Relaxed surfaces of Fe11Co5 (P4/mmm)

Miller indices refer to the conventional cell with roughly a = 5.7 Å, c = 5.7 Å. A slab's termination, or an adsorbate's site, needn't be the most stable one. Unless it was free, the lattice is the bulk crystal's, which may come from another functional.

A (102) slab (25 Co and 55 Fe atoms, net moment 199.4 μB), relaxed in r2SCAN with the first 28 atoms held:
80
Lattice="5.686 0 0 0 12.7036 0 0 0 26.8112" pbc="T T F"
Fe 1.429 1.877 11.512
Fe 4.257 1.877 11.512
Fe 1.429 8.225 11.504
Fe 4.257 8.225 11.504
Fe 0 3.785 12.138
Co 2.843 3.785 12.138
Fe 0 10.137 12.138
Co 2.843 10.137 12.138
Fe 1.429 5.693 12.765
Fe 4.257 5.693 12.765
Fe 1.429 12.049 12.773
Fe 4.257 12.049 12.773
Co 0 1.24 13.406
Co 2.843 1.24 13.406
Co 0 7.592 13.406
Fe 2.843 7.592 13.406
Fe 1.429 3.135 14.039
Fe 4.257 3.135 14.039
Fe 1.429 9.491 14.046
Fe 4.257 9.491 14.046
Fe 0 5.047 14.673
Co 2.843 5.047 14.673
Fe 0 11.399 14.673
Co 2.843 11.399 14.673
Fe 1.429 0.603 15.299
Fe 4.257 0.603 15.299
Fe 1.429 6.959 15.307
Fe 4.257 6.959 15.307
Fe 0 1.037 7.118
Co 2.843 1.253 7.205
Fe 1.399 3.092 7.723
Fe 4.287 3.092 7.723
Fe 1.416 9.544 7.795
Fe 4.27 9.544 7.795
Fe 2.843 5.046 8.243
Co 0 5.007 8.405
Co 0 11.407 8.366
Co 2.843 11.402 8.362
Fe 1.416 6.95 8.925
Fe 4.27 6.95 8.925
Fe 1.433 0.59 8.981
Fe 4.253 0.59 8.981
Fe 0 2.505 9.606
Co 2.843 2.534 9.616
Co 2.843 8.846 9.579
Fe 0 8.867 9.592
Fe 1.434 4.435 10.226
Fe 4.252 4.435 10.226
Fe 1.431 10.783 10.231
Fe 4.255 10.783 10.231
Co 2.843 6.332 10.837
Co 0 6.337 10.852
Co 0 12.681 10.889
Fe 2.843 12.687 10.892
Co 0 8.859 15.922
Co 2.843 8.864 15.931
Co 0 2.492 15.962
Fe 2.843 2.489 15.971
Fe 1.426 4.401 16.588
Fe 4.26 4.401 16.588
Fe 1.433 10.75 16.577
Fe 4.253 10.75 16.577
Fe 0 6.323 17.211
Co 2.843 6.312 17.187
Fe 0 12.68 17.216
Co 2.843 12.673 17.236
Fe 1.428 8.233 17.817
Fe 4.258 8.233 17.817
Fe 1.429 1.899 17.908
Fe 4.257 1.899 17.908
Co 0 3.821 18.42
Co 2.843 3.833 18.424
Co 0 10.152 18.435
Fe 2.843 10.083 18.618
Fe 1.413 12.041 19.023
Fe 4.273 12.041 19.023
Fe 1.414 5.715 19.088
Fe 4.272 5.715 19.088
Co 2.843 7.569 19.597
Fe 0 7.793 19.672

A (111) slab (20 Co and 44 Fe atoms, net moment 158.4 μB), relaxed in r2SCAN with the first 24 atoms held:
64
Lattice="8.0413 0 0 4.0206 6.9443 0 0 0 26.4438" pbc="T T F"
Fe 2 3.446 11.17
Fe 6.041 3.446 11.17
Fe 4.021 6.917 11.157
Fe 8.041 6.906 11.174
Co 2.01 1.125 11.987
Co 6.031 1.125 11.987
Fe 4.021 4.597 11.987
Co 8.041 4.597 11.987
Fe 4.021 2.276 12.817
Fe 8.041 2.288 12.801
Fe 6.041 5.747 12.804
Fe 10.041 5.747 12.804
Co 2.01 3.433 13.626
Co 6.031 3.433 13.626
Fe 4.021 6.905 13.626
Fe 8.041 6.905 13.626
Fe 2.02 1.118 14.448
Fe 6.021 1.118 14.448
Fe 8.041 4.589 14.435
Fe 4.021 4.578 14.452
Co 4.021 2.269 15.265
Fe 8.041 2.269 15.265
Co 6.031 5.741 15.265
Co 10.052 5.741 15.265
Co 2.059 1.142 7.227
Co 5.983 1.142 7.227
Fe 4.021 4.587 7.168
Fe 8.041 4.678 7.168
Fe 4.021 2.303 7.969
Fe 8.041 2.256 7.952
Fe 5.993 5.777 7.967
Fe 10.09 5.777 7.967
Fe 8.041 6.92 8.596
Co 2.001 3.454 8.653
Co 6.04 3.454 8.653
Co 4.021 6.929 8.675
Fe 2.003 1.132 9.524
Fe 6.038 1.132 9.524
Fe 4.021 4.609 9.518
Fe 8.041 4.597 9.519
Fe 8.041 2.288 10.338
Fe 4.021 2.285 10.351
Co 6.037 5.761 10.354
Co 10.046 5.761 10.354
Fe 2.024 3.422 16.066
Fe 6.017 3.422 16.066
Fe 4.021 6.892 16.083
Fe 8.041 6.908 16.077
Co 2.017 1.103 16.904
Co 6.025 1.103 16.904
Fe 4.021 4.577 16.902
Fe 8.041 4.581 16.909
Fe 4.021 2.245 17.827
Fe 8.041 2.254 17.795
Fe 6.036 5.744 17.841
Fe 10.046 5.744 17.841
Co 2.017 3.41 18.439
Co 6.024 3.41 18.439
Co 4.021 6.893 18.448
Fe 8.041 6.884 18.577
Fe 1.928 1.149 19.239
Fe 6.113 1.149 19.239
Fe 8.041 4.462 19.242
Fe 4.021 4.569 19.221

A (210) slab (25 Co and 55 Fe atoms, net moment 199.7 μB), relaxed in r2SCAN with the first 32 atoms held:
80
Lattice="5.6619 0 0 0 12.7144 0 0 0 26.2283" pbc="T T F"
Co 0 0 10.884
Co 2.831 0 10.884
Fe 0 6.357 10.884
Co 2.831 6.357 10.884
Fe 1.42 1.904 11.53
Fe 4.242 1.904 11.53
Fe 1.42 8.255 11.517
Fe 4.242 8.255 11.517
Co 0 3.814 12.156
Co 2.831 3.814 12.156
Fe 0 10.172 12.156
Fe 2.831 10.172 12.156
Fe 1.42 5.725 12.782
Fe 4.242 5.725 12.782
Fe 1.42 12.088 12.795
Fe 4.242 12.088 12.795
Fe 0 1.271 13.427
Co 2.831 1.271 13.427
Co 0 7.629 13.427
Co 2.831 7.629 13.427
Fe 1.42 3.169 14.06
Fe 4.242 3.169 14.06
Fe 1.42 9.533 14.073
Fe 4.242 9.533 14.073
Fe 0 5.086 14.699
Fe 2.831 5.086 14.699
Co 0 11.443 14.699
Co 2.831 11.443 14.699
Fe 1.42 0.639 15.325
Fe 4.242 0.639 15.325
Fe 1.42 7.003 15.338
Fe 4.242 7.003 15.338
Fe 0 7.489 7.116
Fe 2.831 7.483 7.118
Co 2.831 1.193 7.201
Co 0 1.271 7.206
Fe 1.42 3.148 7.727
Fe 4.242 3.148 7.727
Fe 1.433 9.475 7.724
Fe 4.229 9.475 7.724
Fe 0 11.465 8.175
Co 0 5.092 8.336
Co 2.831 5.08 8.344
Co 2.831 11.399 8.361
Fe 1.422 0.612 8.97
Fe 4.24 0.612 8.97
Fe 1.418 6.97 8.995
Fe 4.244 6.97 8.995
Fe 0 2.549 9.619
Fe 2.831 2.547 9.622
Co 0 8.901 9.6
Co 2.831 8.885 9.615
Fe 1.421 4.469 10.231
Fe 4.241 4.469 10.231
Fe 1.414 10.819 10.209
Fe 4.248 10.819 10.209
Co 0 2.538 15.998
Co 2.831 2.536 15.982
Fe 0 8.885 15.995
Co 2.831 8.888 15.987
Fe 1.415 4.446 16.603
Fe 4.247 4.446 16.603
Fe 1.42 10.794 16.592
Fe 4.242 10.794 16.592
Fe 2.831 0.009 17.245
Co 2.831 6.383 17.241
Fe 0 0.016 17.261
Co 0 6.366 17.254
Fe 1.435 1.929 17.913
Fe 4.227 1.929 17.913
Fe 1.416 8.28 17.925
Fe 4.246 8.28 17.925
Co 2.831 3.879 18.439
Co 0 10.212 18.437
Co 2.831 10.212 18.439
Fe 0 3.828 18.581
Fe 1.425 5.741 19.043
Fe 4.237 5.741 19.043
Fe 1.415 12.063 19.057
Fe 4.247 12.063 19.057

A (201) slab (25 Co and 55 Fe atoms, net moment 199.4 μB), relaxed in r2SCAN with the first 32 atoms held:
80
Lattice="5.686 0 0 0 12.6713 0 0 0 26.2166" pbc="T T F"
Co 0 6.314 10.881
Co 2.843 6.314 10.881
Fe 0 12.65 10.881
Co 2.843 12.65 10.881
Fe 1.429 4.418 11.512
Fe 4.257 4.418 11.512
Fe 1.429 10.747 11.525
Fe 4.257 10.747 11.525
Fe 0 2.508 12.151
Co 2.843 2.508 12.151
Co 0 8.844 12.151
Fe 2.843 8.844 12.151
Fe 1.429 0.599 12.791
Fe 4.257 0.599 12.791
Fe 1.429 6.941 12.778
Fe 4.257 6.941 12.778
Fe 0 5.038 13.422
Co 2.843 5.038 13.422
Co 0 11.374 13.422
Co 2.843 11.374 13.422
Fe 1.429 3.136 14.065
Fe 4.257 3.136 14.065
Fe 1.429 9.478 14.052
Fe 4.257 9.478 14.052
Co 0 1.233 14.692
Fe 2.843 1.233 14.692
Fe 0 7.568 14.692
Co 2.843 7.568 14.692
Fe 1.429 5.658 15.332
Fe 4.257 5.658 15.332
Fe 1.429 12.001 15.319
Fe 4.257 12.001 15.319
Fe 0 5.184 7.1
Fe 2.843 11.624 7.084
Co 2.843 5.091 7.213
Co 0 11.414 7.207
Fe 1.425 3.168 7.743
Fe 4.261 3.168 7.743
Fe 1.454 9.556 7.72
Fe 4.232 9.556 7.72
Fe 0 7.594 8.223
Co 0 1.248 8.343
Co 2.843 1.265 8.348
Co 2.843 7.617 8.348
Fe 1.424 5.706 8.977
Fe 4.262 5.706 8.977
Fe 1.429 12.045 8.974
Fe 4.257 12.045 8.974
Co 0 3.795 9.605
Fe 2.843 3.773 9.617
Fe 0 10.097 9.607
Co 2.843 10.134 9.611
Fe 1.423 1.872 10.22
Fe 4.263 1.872 10.22
Fe 1.429 8.201 10.228
Fe 4.257 8.201 10.228
Co 0 3.767 15.99
Co 2.843 3.771 15.978
Fe 0 10.115 15.984
Co 2.843 10.11 15.977
Fe 1.423 1.869 16.586
Fe 4.263 1.869 16.586
Fe 1.429 8.202 16.594
Fe 4.257 8.202 16.594
Co 0 6.269 17.242
Fe 2.843 6.286 17.248
Co 2.843 12.602 17.223
Fe 0 12.628 17.257
Fe 1.429 4.382 17.904
Fe 4.257 4.382 17.904
Fe 1.437 10.706 17.925
Fe 4.249 10.706 17.925
Co 2.843 2.44 18.417
Co 0 8.777 18.427
Co 2.843 8.769 18.447
Fe 0 2.466 18.564
Fe 1.447 0.562 19.04
Fe 4.239 0.562 19.04
Fe 1.415 6.937 19.043
Fe 4.271 6.937 19.043
